Relaxed point defects in ZrMoO5 (C2/c)

Each is one defect in a periodic cell, named by the atoms that it adds and removes. Nearby atoms may have rearranged, and its site needn't be the most stable one. Unless it was free, the lattice is the bulk crystal's, which may come from another functional.

Zr in place of one O atom (Mo10O49Zr11, charge +3, atomic moments summing to 0.8 μB), loosely relaxed in r2SCAN:
70
Lattice="7.8217 4.0942 -6.9382 -3.693 8.1884 6.8835 4.5645 -8.1884 6.7739" pbc="T T T"
O 7.02 3.788 -5.18
O 6.304 6.287 -3.803
Zr 10.063 0.056 -3.56
Zr 5.959 4.172 -3.541
O 5.59 2.013 -3.112
O 7.815 4.041 -2.401
O 9.196 0.456 -1.867
Mo 5.057 0.905 -1.86
O 5.002 4.433 -1.802
Mo 5.026 9.267 -1.627
O 6.412 -0.034 -1.259
O 4.419 1.897 -0.551
O 8.677 -2.014 -0.534
O 4.507 10.385 -0.411
Zr 8.256 0.066 -0.128
Zr 4.094 3.99 -0.14
Zr 0.114 0.324 0.149
O 7.815 2.123 0.297
O 3.704 6.073 0.288
O 10.115 0.195 0.909
O 1.935 8.236 0.908
O 2.033 0.173 1.013
O 5.918 4.107 1.025
Mo 3.261 -0.932 1.608
O 7.336 -0.404 1.596
Mo 7.26 3.136 1.617
Mo 3.102 7.115 1.565
O 3.09 3.642 1.655
O 8.686 -4.059 2.073
O 4.586 -0.015 2.289
O 4.459 7.913 2.352
O 2.139 6.028 2.707
O 2.568 -1.982 2.848
O 6.692 2.075 2.892
Zr 0.03 5.833 3.155
Zr 6.463 -0.071 3.318
Zr 2.532 3.813 3.441
O 6.169 -2.149 3.812
O 6.214 6.123 3.8
O 2.078 1.84 3.882
O 4.157 -4.112 4.354
O 0.099 7.99 4.351
O 8.237 0.178 4.475
O 4.244 4.11 4.485
O 0.914 4.621 4.588
Mo 5.508 -3.227 5.048
O 5.329 0.242 5.024
Mo 5.61 5.123 5.101
Mo 1.322 0.876 5.181
O 6.782 -4.295 5.619
O 6.938 4.207 5.77
O 2.537 -0.121 5.996
O -1.602 4.083 5.973
O 0.716 2.065 6.329
O 4.951 -2.207 6.397
Zr 4.549 -0.122 6.706
Zr 0.376 4.126 6.823
O 4.255 1.957 7.212
O 0.157 6.228 7.16
O 4.502 -5.834 7.368
O 2.411 4.108 7.541
Mo 3.664 3.155 8.354
O -0.412 3.769 8.489
Mo 3.525 -4.91 8.59
O 3.897 -0.82 8.734
O 0.831 0.002 9.151
O 2.993 2.186 9.692
Zr 2.596 0.206 10.216
O 2.634 -2.056 10.775
O 1.884 0.417 11.939

Zr in place of one O atom (Mo10O49Zr11, charge +5, atomic moments summing to 0.9 μB), loosely relaxed in r2SCAN:
70
Lattice="7.8217 4.0942 -6.9382 -3.693 8.1884 6.8835 4.5645 -8.1884 6.7739" pbc="T T T"
O 7.055 3.569 -5.223
O 6.419 6.131 -3.862
Zr 6.079 4.015 -3.563
Zr 9.966 0.136 -3.308
O 5.791 1.917 -3.079
O 7.873 4.07 -2.343
Mo 5.054 0.866 -1.899
O 4.995 4.364 -1.918
Mo 5.358 9.27 -1.883
O 9.191 0.362 -1.582
O 6.295 -0.061 -1.06
O 4.264 1.916 -0.767
O 4.723 10.279 -0.611
O 8.521 -2.194 -0.464
Zr 4.104 4.086 -0.26
Zr 8.132 -0.123 0.034
Zr 0.083 0.029 0.043
O 3.769 6.127 0.333
O 7.888 1.988 0.456
O 5.938 4.038 0.861
O 10.146 -0.112 1.034
O 1.997 0.059 1.086
O 3.304 3.369 1.547
O 1.494 7.865 1.455
Mo 7.197 3.091 1.629
Mo 3.274 7.168 1.671
Mo 3.236 -0.971 1.765
O 7.451 -0.599 1.82
O 8.752 -3.982 2.134
O 4.562 -0.03 2.457
O 0.364 4.342 2.497
Zr 0.223 6.502 2.523
O 4.413 8.215 2.487
O 6.525 2.079 2.899
O 2.324 6.021 2.933
O 2.513 -1.958 3.045
Zr 2.572 3.907 3.123
Zr 6.483 -0.016 3.402
O 1.702 2.173 3.843
O 5.995 6.156 3.9
O 5.986 -2.039 3.999
O 0.175 7.971 4.077
O 8.581 0.212 4.218
O 4.151 4.017 4.431
O 4.064 -4.018 4.595
Mo 1.332 1.024 5.146
Mo 5.49 5.023 5.117
Mo 5.374 -3.077 5.272
O 5.927 0.37 5.325
O 2.795 0.136 5.584
O -1.194 4.114 5.719
O 6.907 4.143 5.708
O 6.669 -4.136 5.799
O 0.814 2.031 6.508
O 4.806 -2.075 6.678
Zr 4.625 0.185 6.669
O 4.292 2.196 7.181
Zr 0.285 3.965 7.244
O 4.375 -6.056 7.318
O 0.126 6.084 7.397
O 2.342 4.221 7.736
Mo 3.692 3.295 8.427
O 3.502 -0.445 8.458
Mo 3.689 -5.071 8.588
O -0.544 3.517 8.804
O 0.643 0.05 9.28
O 3.074 2.258 9.733
Zr 2.443 0.327 10.181
O 2.855 -1.967 10.522
O 2.008 0.46 12

Zr in place of one Mo atom (Mo9O50Zr11, charge -2), loosely relaxed in r2SCAN:
70
Lattice="7.8217 4.0942 -6.9382 -3.693 8.1884 6.8835 4.5645 -8.1884 6.7739" pbc="T T T"
O 6.894 3.6 -5.211
O 6.286 6.173 -3.767
Zr 6.017 4.237 -3.518
O 5.616 1.987 -3.063
O 7.909 4.017 -2.463
O 9.029 0.366 -1.94
Mo 5.032 0.937 -1.797
Mo 5.061 9.109 -1.798
O 5.104 4.341 -1.719
O 6.332 -0.057 -1.206
O 8.612 -2.102 -0.508
O 4.417 1.943 -0.456
O 4.469 10.145 -0.54
Zr 8.297 0.013 -0.092
Zr 4.124 4.022 -0.035
O 7.823 2.138 0.258
O 3.766 6.153 0.338
O 9.965 0.226 0.899
O 6.025 4.2 1.008
O 1.893 8.214 1.032
O 1.878 0.039 1.061
O 7.132 -0.404 1.515
Mo 7.317 3.163 1.591
Mo 3.244 7.24 1.627
Mo 3.188 -0.954 1.677
O 3.375 3.652 1.771
O 4.599 8.234 2.14
O 8.633 -4.026 2.272
O 4.474 0.038 2.337
O 0.557 4.338 2.383
O 6.738 2.095 2.883
O 2.603 -2.015 2.96
O 2.744 6.245 2.985
Zr 6.428 0.003 3.309
Zr 6.408 8.158 3.332
Zr 2.239 4.136 3.351
O 6.101 -2.116 3.793
O 1.932 2.008 3.811
O 6.131 6.078 3.759
O 8.289 -0.067 4.341
O 0.028 8.112 4.437
O 4.148 -4.11 4.46
O 4.225 4.065 4.463
O 5.432 0.365 5.013
Mo 5.485 -3.148 5.083
Mo 1.355 0.961 5.102
Mo 5.518 5.045 5.075
O 1.544 4.455 5.224
O 6.789 -4.15 5.725
O 2.687 -0.005 5.733
O 6.793 3.998 5.69
O -1.418 4.056 5.794
O 4.897 -2.082 6.35
O 0.733 1.993 6.397
Zr 4.519 -8.041 6.821
Zr 4.57 0.033 6.782
Zr 0.442 4.103 6.822
O 4.247 -6.109 7.057
O 4.253 2.118 7.228
O 0.111 6.199 7.262
O 2.319 4.12 7.95
O 3.605 -0.427 8.448
Zr 3.632 -4.923 8.502
Mo 3.651 3.146 8.539
O -0.416 3.681 8.579
O 0.846 0.023 9.135
O 3.067 2.081 9.827
Zr 2.727 -0.035 10.219
O 2.408 -2.143 10.615
O 1.776 0.238 11.914

Mo in place of one O atom (Mo11O49Zr10, charge +2, atomic moments summing to 1.8 μB), loosely relaxed in r2SCAN:
70
Lattice="7.8217 4.0942 -6.9382 -3.693 8.1884 6.8835 4.5645 -8.1884 6.7739" pbc="T T T"
O 7.013 3.92 -5.215
O 6.337 6.408 -3.791
Zr 5.948 4.326 -3.573
O 5.71 2.162 -3.098
O 7.809 4.068 -2.429
Mo 5.149 1.059 -1.857
O 9.251 0.458 -1.848
O 5.013 4.561 -1.814
Mo 5.058 9.245 -1.625
O 6.447 -0.005 -1.324
O 8.625 -2.006 -0.55
O 4.598 2.024 -0.48
O 4.559 10.39 -0.437
Zr 8.264 0.084 -0.123
Zr 4.148 4.072 -0.132
Zr 0.122 0.48 0.139
O 7.757 2.137 0.269
O 3.649 6.121 0.312
O 10.057 0.21 0.913
O 2.034 0.19 0.985
O 5.977 4.211 1.044
O 1.875 8.238 0.982
Mo 3.227 -0.947 1.599
O 7.293 -0.398 1.586
Mo 7.263 3.147 1.617
O 3.14 3.631 1.636
Mo 3.019 7.091 1.632
O 8.657 -4.115 2.087
O 4.547 -0.061 2.331
O 4.37 7.87 2.453
O 2.063 5.938 2.694
O 2.494 -2.001 2.814
O 6.641 2.085 2.876
Mo -0.011 5.519 3.033
Zr 6.459 -0.062 3.325
Zr 6.354 8.214 3.313
Zr 2.473 3.811 3.395
O 6.187 -2.165 3.802
O 6.162 6.106 3.786
O 2.092 1.823 3.891
O 4.184 -4.156 4.292
O 8.237 0.21 4.439
O 0.097 8.308 4.378
O 4.18 4.11 4.502
O 0.845 4.549 4.624
Mo 5.535 -3.279 5.008
O 5.344 0.146 5.073
Mo 5.558 5.118 5.1
Mo 1.325 0.862 5.183
O 6.843 -4.31 5.587
O 6.918 4.254 5.784
O 2.522 -0.164 6.003
O -1.632 4.015 6.016
O 0.715 2.036 6.34
O 4.946 -2.284 6.356
Zr 4.521 -0.221 6.74
Zr 0.364 4.111 6.796
O 4.244 1.877 7.215
O 0.146 6.211 7.167
O 4.586 -5.709 7.41
O 2.399 4.04 7.537
Mo 3.647 3.079 8.352
O -0.447 3.769 8.478
Mo 3.599 -4.717 8.642
O 3.962 -1.023 8.765
O 0.898 -0.099 9.143
O 2.957 2.097 9.656
Zr 2.7 0.073 10.253
O 2.743 -2.134 10.784
O 1.845 0.37 11.91

Mo in place of one O atom (Mo11O49Zr10, charge +4), loosely relaxed in r2SCAN:
70
Lattice="7.8217 4.0942 -6.9382 -3.693 8.1884 6.8835 4.5645 -8.1884 6.7739" pbc="T T T"
O 7.059 3.926 -5.159
O 6.281 6.405 -3.843
Zr 5.912 4.237 -3.572
Zr 10.031 0.056 -3.517
O 5.653 2.118 -3.136
O 7.816 4.043 -2.445
Mo 5.092 1.025 -1.883
O 9.292 0.464 -1.787
O 5.103 4.607 -1.788
Mo 5.024 9.276 -1.57
O 6.392 -0.043 -1.337
O 6.159 8.147 -0.861
O 8.592 -2.031 -0.541
O 4.541 2.012 -0.538
O 4.525 10.447 -0.401
Zr 8.17 0.044 -0.18
Zr 4.173 4.091 -0.174
Zr 0.14 0.438 0.184
O 7.746 2.1 0.231
O 3.681 6.131 0.321
O 10.091 0.156 0.866
O 2.078 0.181 0.955
O 5.996 4.188 1.015
O 1.877 8.223 0.981
Mo 3.25 -0.971 1.587
O 7.425 -0.399 1.623
Mo 7.279 3.127 1.577
O 3.23 3.599 1.644
Mo 3.031 7.09 1.631
O 8.638 -4.1 2.1
O 4.599 -0.099 2.278
O 4.361 7.872 2.478
O 2.068 5.906 2.671
O 2.504 -1.999 2.817
O 6.662 2.077 2.842
Mo -0.016 5.624 3.106
Zr 6.492 -0.061 3.29
Zr 2.585 3.806 3.361
O 6.197 -2.139 3.781
O 2.023 1.875 3.841
O 6.181 6.124 3.841
O 4.192 -4.119 4.311
O 0.058 8.244 4.35
O 8.218 0.227 4.511
O 4.232 4.07 4.49
O 0.736 4.63 4.477
Mo 5.546 -3.238 5
O 5.345 0.276 5.012
Mo 1.31 0.873 5.143
Mo 5.584 5.107 5.125
O 6.853 -4.268 5.6
O 6.939 4.269 5.842
O 2.544 -0.112 5.966
O 4.958 -2.214 6.329
O 0.665 2.039 6.293
Zr 4.564 -0.151 6.631
Zr 0.3 4.038 6.919
O 4.247 1.89 7.239
O 0.135 6.15 7.167
O 4.565 -5.708 7.487
O 2.37 4.025 7.541
Mo 3.629 3.088 8.365
Mo 3.554 -4.737 8.64
O -0.42 3.653 8.576
O 4.046 -1.165 8.802
O 0.936 -0.132 9.101
O 2.954 2.104 9.678
Zr 2.62 0.123 10.302
O 2.719 -2.118 10.831
O 1.792 0.456 11.915

Mo in place of one O atom (Mo11O49Zr10, charge +6), loosely relaxed in r2SCAN:
70
Lattice="7.8217 4.0942 -6.9382 -3.693 8.1884 6.8835 4.5645 -8.1884 6.7739" pbc="T T T"
O 7.042 4.021 -5.092
O 6.204 6.43 -3.928
Zr 10.082 0.016 -3.465
Zr 5.875 4.198 -3.496
O 5.599 2.109 -3.105
O 7.804 4.027 -2.419
O 9.264 0.414 -1.774
Mo 5.012 1.033 -1.848
O 5.079 4.72 -1.755
Mo 5.076 9.223 -1.564
O 6.28 -0.075 -1.314
O 6.145 8.046 -0.877
O 8.593 -2.075 -0.524
O 4.478 2.033 -0.509
O 4.569 10.376 -0.372
Zr 8.091 -0.007 -0.222
Zr 4.185 4.122 -0.14
Zr 0.119 0.261 0.194
O 7.719 2.063 0.188
O 3.645 6.2 0.329
O 10.086 0.072 0.82
O 2.075 0.12 0.938
O 6.007 4.172 1.005
O 1.922 8.31 1.006
Mo 7.3 3.102 1.537
Mo 3.248 -1.043 1.553
Mo 3.02 7.132 1.645
O 7.542 -0.389 1.65
O 3.166 3.809 1.679
O 8.634 -4.058 2.113
O 4.632 -0.184 2.21
O 4.348 7.872 2.494
O 2.516 -2.052 2.799
O 6.686 2.06 2.8
O 1.928 5.993 2.758
Zr 6.479 -0.08 3.232
Mo -0.005 5.778 3.168
Zr 2.611 3.79 3.444
O 6.238 -2.132 3.78
O 1.999 1.855 3.755
O 6.206 6.083 3.88
O -1.671 6.029 4.042
O 4.203 -4.072 4.364
O 0.731 4.534 4.359
O -0.035 8.27 4.358
O 8.305 0.248 4.456
O 4.255 4.011 4.541
Mo 5.578 -3.196 5.024
O 5.477 0.41 4.997
Mo 1.345 0.843 5.09
Mo 5.604 5.058 5.159
O 6.858 -4.243 5.634
O 2.632 -0.124 5.844
O 6.926 4.181 5.892
O 5.025 -2.137 6.35
O 0.764 2.011 6.275
Zr 4.628 -0.057 6.56
Zr 0.305 3.951 6.968
O 0.062 6.065 7.11
O 4.193 1.896 7.324
O 4.501 -5.767 7.434
O 2.369 4.102 7.523
Mo 3.604 3.169 8.385
Mo 3.555 -4.802 8.555
O -0.417 3.549 8.605
O 4.155 -1.128 8.767
O 0.996 -0.185 9.046
O 2.871 2.275 9.744
Zr 2.546 0.324 10.288
O 1.692 0.503 11.89

Mo in place of one O atom (Mo11O49Zr10, charge +8), loosely relaxed in r2SCAN:
70
Lattice="7.8217 4.0942 -6.9382 -3.693 8.1884 6.8835 4.5645 -8.1884 6.7739" pbc="T T T"
Zr 7.789 4.017 -6.756
O 7.039 3.871 -5.025
O 6.214 6.252 -3.879
Zr 10.076 -0.041 -3.369
Zr 5.897 4.083 -3.442
O 5.662 1.971 -2.985
O 7.833 4.014 -2.378
O 8.865 0.238 -1.924
O 5.067 4.751 -1.778
Mo 5.178 9.1 -1.803
Mo 5.042 0.984 -1.695
O 6.338 0.212 -0.899
O 4.272 2.057 -0.578
O 4.523 10.18 -0.599
O 8.808 -2.034 -0.362
Zr 4.15 4.225 -0.183
Zr 8.454 0.115 -0.016
O 8.169 2.187 0.374
O 3.679 6.287 0.373
O 6.031 4.067 0.814
O 1.974 -0.181 0.928
O 1.943 8.443 0.955
O 7.476 -0.556 1.543
Mo 3.244 -1.187 1.575
Mo 7.307 3.144 1.576
Mo 3.094 7.332 1.628
O 3.343 3.901 1.736
O 4.58 -0.186 2.136
O 8.659 -4.077 2.163
O 4.414 8.163 2.328
O 6.615 1.99 2.67
O 2.622 -2.147 2.915
O 0.303 4.475 2.941
O 2.001 6.322 2.955
Zr 6.439 -0.158 3.096
Mo 0.096 6.396 3.159
Zr 2.54 3.918 3.355
O 6.108 -2.169 3.724
O 1.748 2.054 3.658
O 6.088 6.01 3.947
O 8.478 0.08 4.173
O 0.14 7.866 4.337
O 4.104 -4.077 4.558
O 3.958 4.194 4.73
O 5.728 0.597 4.896
Mo 1.355 0.915 5.005
Mo 5.493 -3.112 5.077
Mo 5.51 5.034 5.262
O 2.786 0.023 5.546
O 6.781 -4.114 5.731
O -1.455 3.911 5.794
O 6.831 4.009 5.848
O 5.016 -1.932 6.321
O 0.849 1.982 6.322
Zr 4.737 0.18 6.368
O 4.177 2.038 7.219
Zr 0.204 3.749 7.215
O 0.075 5.861 7.169
O 4.498 -6.034 7.553
O 2.554 -4.019 7.893
O 2.21 4.005 7.918
Mo 3.631 3.129 8.488
O 4.096 -0.973 8.574
Mo 3.741 -5.008 8.702
O -0.718 3.227 8.699
O 0.715 0.061 9.396
O 3.175 2.064 9.857
Zr 2.321 0.363 10.505
O 2.866 -2.027 10.663
O 1.761 0.771 12.172

Mo in place of one O atom (Mo11O49Zr10, charge +3, atomic moments summing to 0.9 μB), loosely relaxed in r2SCAN:
70
Lattice="7.8217 4.0942 -6.9382 -3.693 8.1884 6.8835 4.5645 -8.1884 6.7739" pbc="T T T"
O 7.047 3.932 -5.184
O 6.309 6.432 -3.823
Zr 5.926 4.334 -3.585
Zr 10.035 0.037 -3.544
O 5.674 2.17 -3.12
O 7.81 4.05 -2.444
Mo 5.134 1.063 -1.876
O 9.282 0.466 -1.822
O 5.08 4.592 -1.791
Mo 5.024 9.25 -1.581
O 6.443 0.012 -1.336
O 6.161 8.124 -0.872
O 8.592 -2.009 -0.558
O 4.575 2.03 -0.508
O 4.529 10.421 -0.415
Zr 4.169 4.084 -0.154
Zr 8.24 0.08 -0.137
Zr 0.13 0.478 0.164
O 7.75 2.131 0.255
O 3.659 6.128 0.315
O 10.062 0.209 0.903
O 2.058 0.184 0.964
O 5.994 4.211 1.041
O 1.867 8.224 0.986
Mo 3.235 -0.962 1.587
O 7.349 -0.405 1.604
Mo 7.277 3.146 1.607
O 3.189 3.617 1.644
Mo 3.011 7.08 1.634
O 8.643 -4.101 2.09
O 4.568 -0.08 2.303
O 4.353 7.851 2.476
O 2.031 5.905 2.659
O 2.492 -2.006 2.805
O 6.655 2.085 2.866
Mo -0.037 5.54 3.067
Zr 6.466 -0.056 3.3
Zr 2.523 3.792 3.377
O 6.182 -2.148 3.786
O 6.168 6.112 3.81
O 2.065 1.83 3.86
O 4.188 -4.143 4.296
O 0.094 8.284 4.363
O 8.209 0.209 4.496
O 4.197 4.088 4.494
O 0.792 4.588 4.532
Mo 5.543 -3.263 4.996
O 5.33 0.198 5.045
Mo 5.562 5.115 5.112
Mo 1.315 0.857 5.159
O 6.861 -4.284 5.578
O 6.924 4.279 5.822
O 2.526 -0.147 5.994
O 4.955 -2.26 6.339
O 0.682 2.037 6.3
Zr 4.537 -0.201 6.682
Zr 0.328 4.071 6.856
O 4.251 1.873 7.234
O 0.138 6.176 7.162
O 4.606 -5.688 7.446
O 2.383 4.015 7.536
Mo 3.641 3.075 8.36
O -0.42 3.709 8.524
Mo 3.6 -4.693 8.631
O 4.005 -1.135 8.795
O 0.934 -0.122 9.13
O 2.962 2.09 9.671
Zr 2.681 0.086 10.287
O 2.741 -2.159 10.823
O 1.835 0.39 11.917

Mo in place of one O atom (Mo11O49Zr10, charge +1, atomic moments summing to 0.9 μB), loosely relaxed in r2SCAN:
70
Lattice="7.8217 4.0942 -6.9382 -3.693 8.1884 6.8835 4.5645 -8.1884 6.7739" pbc="T T T"
O 7.013 3.936 -5.228
O 6.347 6.429 -3.779
Zr 5.967 4.436 -3.584
O 5.722 2.19 -3.099
O 7.803 4.063 -2.422
O 9.256 0.462 -1.855
Mo 5.169 1.084 -1.87
O 4.996 4.556 -1.821
Mo 5.069 9.213 -1.636
O 6.469 0.028 -1.338
O 8.609 -1.991 -0.554
O 4.611 2.033 -0.473
O 4.572 10.36 -0.452
Zr 8.308 0.111 -0.094
Zr 4.154 4.066 -0.129
Zr 0.121 0.522 0.136
O 7.748 2.162 0.278
O 3.64 6.119 0.309
O 2.031 0.182 0.983
O 10.019 0.265 0.958
O 1.865 8.231 0.984
O 5.976 4.231 1.055
Mo 3.222 -0.951 1.602
O 7.254 -0.388 1.575
Mo 7.258 3.16 1.633
O 3.138 3.628 1.635
Mo 3.005 7.08 1.636
O 8.66 -4.112 2.083
O 4.532 -0.058 2.343
O 4.357 7.858 2.459
O 2.044 5.926 2.686
O 2.485 -2.004 2.815
O 6.633 2.089 2.888
Mo -0.02 5.445 2.998
Zr 6.451 -0.061 3.328
Zr 6.35 8.201 3.301
Zr 2.427 3.795 3.391
O 6.179 -2.174 3.792
O 6.141 6.1 3.773
O 2.105 1.799 3.905
O 4.183 -4.173 4.283
O 8.234 0.187 4.432
O 0.113 8.329 4.361
O 4.153 4.116 4.51
O 0.871 4.53 4.687
Mo 5.533 -3.291 5.001
O 5.334 0.122 5.076
Mo 5.534 5.124 5.1
Mo 1.323 0.849 5.194
O 6.849 -4.313 5.574
O 6.905 4.274 5.783
O 2.515 -0.189 6.008
O -1.625 3.987 6.018
O 4.943 -2.299 6.347
O 0.725 2.02 6.361
Zr 4.504 -0.24 6.758
Zr 0.384 4.112 6.775
O 4.249 1.869 7.212
O 0.153 6.211 7.174
O 4.651 -5.688 7.391
O 2.404 4.03 7.554
Mo 3.659 3.069 8.358
O -0.459 3.783 8.471
Mo 3.653 -4.648 8.62
O 3.925 -1.027 8.733
O 0.896 -0.095 9.16
O 2.971 2.081 9.659
Zr 2.729 0.041 10.253
O 2.761 -2.163 10.779
O 1.856 0.346 11.911

Mo in place of one O atom (Mo11O49Zr10, charge +5, atomic moments summing to 0.9 μB), loosely relaxed in r2SCAN:
70
Lattice="7.8217 4.0942 -6.9382 -3.693 8.1884 6.8835 4.5645 -8.1884 6.7739" pbc="T T T"
O 7.055 3.973 -5.106
O 6.219 6.422 -3.893
Zr 10.052 0.033 -3.491
Zr 5.878 4.211 -3.523
O 5.612 2.109 -3.115
O 7.801 4.049 -2.425
Mo 5.04 1.022 -1.86
O 9.278 0.437 -1.778
O 5.086 4.67 -1.766
Mo 5.051 9.259 -1.579
O 6.325 -0.066 -1.323
O 6.167 8.106 -0.901
O 8.577 -2.058 -0.54
O 4.502 2.015 -0.519
O 4.555 10.416 -0.38
Zr 8.12 0.014 -0.208
Zr 4.168 4.103 -0.152
Zr 0.136 0.309 0.197
O 7.721 2.077 0.199
O 3.662 6.156 0.322
O 10.087 0.094 0.839
O 2.085 0.15 0.951
O 5.991 4.177 1.008
O 1.904 8.274 0.984
Mo 7.281 3.11 1.549
Mo 3.257 -1.01 1.575
O 7.504 -0.398 1.641
Mo 3.035 7.119 1.628
O 3.18 3.685 1.652
O 8.631 -4.086 2.112
O 4.626 -0.147 2.245
O 4.373 7.877 2.475
O 2.045 5.955 2.697
O 2.517 -2.027 2.814
O 6.669 2.065 2.815
Mo -0.001 5.749 3.161
Zr 6.495 -0.073 3.261
Zr 2.612 3.82 3.41
O 6.222 -2.136 3.775
O 1.992 1.891 3.796
O 6.213 6.1 3.872
O 4.198 -4.091 4.331
O 0.777 4.618 4.425
O -0.003 8.243 4.37
O 8.257 0.242 4.493
O 4.271 4.025 4.506
Mo 5.562 -3.215 5.008
O 5.423 0.352 5.003
Mo 1.33 0.867 5.112
Mo 5.603 5.078 5.148
O 6.851 -4.26 5.609
O 2.598 -0.118 5.877
O 6.93 4.222 5.896
O 4.993 -2.173 6.337
O 0.732 2.024 6.298
Zr 4.603 -0.098 6.589
Zr 0.301 3.99 6.946
O 0.102 6.104 7.144
O 4.21 1.896 7.274
O 4.537 -5.742 7.472
O 2.365 4.067 7.549
Mo 3.61 3.122 8.38
Mo 3.553 -4.788 8.585
O -0.433 3.59 8.585
O 4.116 -1.118 8.788
O 0.955 -0.159 9.061
O 2.913 2.173 9.713
Zr 2.565 0.21 10.301
O 2.764 -2.12 10.812
O 1.715 0.493 11.898

Mo in place of one O atom (Mo11O49Zr10, charge +7, atomic moments summing to 0.9 μB), loosely relaxed in r2SCAN:
70
Lattice="7.8217 4.0942 -6.9382 -3.693 8.1884 6.8835 4.5645 -8.1884 6.7739" pbc="T T T"
Zr 7.779 4.031 -6.755
O 7.035 3.879 -5.019
O 6.198 6.251 -3.857
Zr 10.085 -0.049 -3.383
Zr 5.898 4.087 -3.433
O 5.661 1.976 -3.031
O 7.85 4.028 -2.387
O 8.912 0.251 -1.911
Mo 5.036 0.962 -1.755
Mo 5.166 9.15 -1.801
O 5.111 4.734 -1.742
O 6.333 0.161 -0.971
O 4.279 2.037 -0.617
O 4.491 10.191 -0.569
O 8.777 -2.039 -0.377
Zr 4.173 4.18 -0.166
Zr 8.411 0.107 -0.025
O 8.161 2.178 0.37
O 3.675 6.223 0.417
O 6.07 4.084 0.849
O 1.965 -0.18 0.947
O 10.316 0.073 0.967
O 1.938 8.399 0.972
O 7.419 -0.572 1.525
Mo 3.252 -1.164 1.598
Mo 7.347 3.15 1.594
O 3.396 3.774 1.733
Mo 3.094 7.292 1.66
O 8.648 -4.065 2.184
O 4.57 -0.153 2.183
O 4.431 8.121 2.352
O 6.648 2.003 2.697
O 2.635 -2.146 2.926
O 0.308 4.425 2.886
O 2.066 6.261 2.945
Zr 6.458 -0.137 3.117
Mo 0.052 6.402 3.076
Zr 2.524 3.954 3.309
O 6.13 -2.162 3.714
O 1.771 2.071 3.687
O 6.094 6.005 3.943
O 8.468 0.107 4.174
O 0.077 7.936 4.33
O 4.138 -4.098 4.514
O 3.949 4.198 4.708
O 5.71 0.586 4.912
Mo 1.362 0.934 5.018
Mo 5.514 -3.124 5.053
Mo 5.494 5.028 5.251
O 2.785 0.036 5.576
O 6.81 -4.112 5.716
O -1.436 3.976 5.781
O 6.805 4.001 5.858
O 5.011 -1.952 6.286
O 0.836 1.996 6.332
Zr 4.738 0.167 6.398
O 4.201 2.046 7.226
Zr 0.209 3.781 7.194
O 0.109 5.896 7.199
O 4.468 -6.028 7.562
O 2.217 4.01 7.902
O 4.038 -0.972 8.5
Mo 3.632 3.133 8.489
Mo 3.702 -5 8.709
O -0.71 3.243 8.673
O 0.786 0.035 9.398
O 3.159 2.075 9.849
Zr 2.375 0.351 10.571
O 2.795 -1.961 10.709
O 1.718 0.823 12.192

Mo in place of one O atom (Mo11O49Zr10, charge -1, atomic moments summing to 0.9 μB), loosely relaxed in r2SCAN:
70
Lattice="7.8217 4.0942 -6.9382 -3.693 8.1884 6.8835 4.5645 -8.1884 6.7739" pbc="T T T"
Zr 7.528 4.029 -6.566
O 6.724 5.418 -5.12
O 7.028 2.883 -5.048
Zr 6.061 3.947 -3.651
Zr 10.056 0.059 -3.543
O 5.498 1.93 -3.011
O 7.985 4.196 -2.666
O 8.962 0.39 -1.906
O 5.359 4.433 -1.846
Mo 5.005 9.202 -1.803
Mo 4.976 0.975 -1.634
O 6.275 -0.049 -1.081
O 2.563 4.178 -1.115
O 4.474 10.283 -0.539
O 8.423 -2.097 -0.444
O 4.602 2.113 -0.349
Zr 8.283 -0.016 -0.063
Zr 4.35 4.26 -0.079
O 3.81 6.325 0.279
O 7.999 2.101 0.425
O 10.151 -0.091 0.779
O 6.195 4.263 1.006
O 1.878 8.378 1.002
O 1.77 0.111 1.052
Mo 3.07 -0.935 1.634
O 7.215 -0.345 1.635
Mo 3.105 7.262 1.609
Mo 7.335 3.118 1.709
O 3.499 3.809 1.665
O 0.673 3.746 1.937
O 8.674 -4.085 2.209
O 4.402 -0.017 2.319
O 4.443 8.08 2.385
O 2.353 6.177 2.771
O 2.414 -1.969 2.896
O 6.578 2.065 2.876
Zr 2.27 4.053 3.22
Zr 6.299 -0.186 3.362
O 5.992 -2.158 3.846
O 2.245 1.989 3.915
O 4.211 4.367 4.296
O 6.687 6.236 4.292
O 4.048 -3.853 4.399
O 8.221 0.052 4.361
O -0.197 8.258 4.807
O 1.3 4.413 4.999
O 5.356 0.437 5.085
Mo 1.444 0.971 5.104
Mo 5.538 5.079 5.214
Mo 5.574 -3.181 5.35
Mo 4.394 -5.602 5.44
O -1.508 4.087 5.736
O 2.623 -0.121 5.854
O 6.611 3.86 5.998
O 0.761 2.024 6.348
O 5.008 -2.08 6.654
Zr 4.556 -0.011 6.792
Zr 0.391 4.133 6.764
O -0.016 6.217 7.213
O 4.08 2.1 7.27
Mo 3.855 -5.189 7.768
O 2.272 4.2 7.851
Mo 3.56 3.204 8.526
O -0.592 3.714 8.495
O 3.622 -0.188 8.677
O 0.781 -0.018 9.446
O 2.903 2.222 9.858
Zr 2.695 0.087 10.308
O 2.374 -1.989 10.661
O 1.486 0.842 12.153
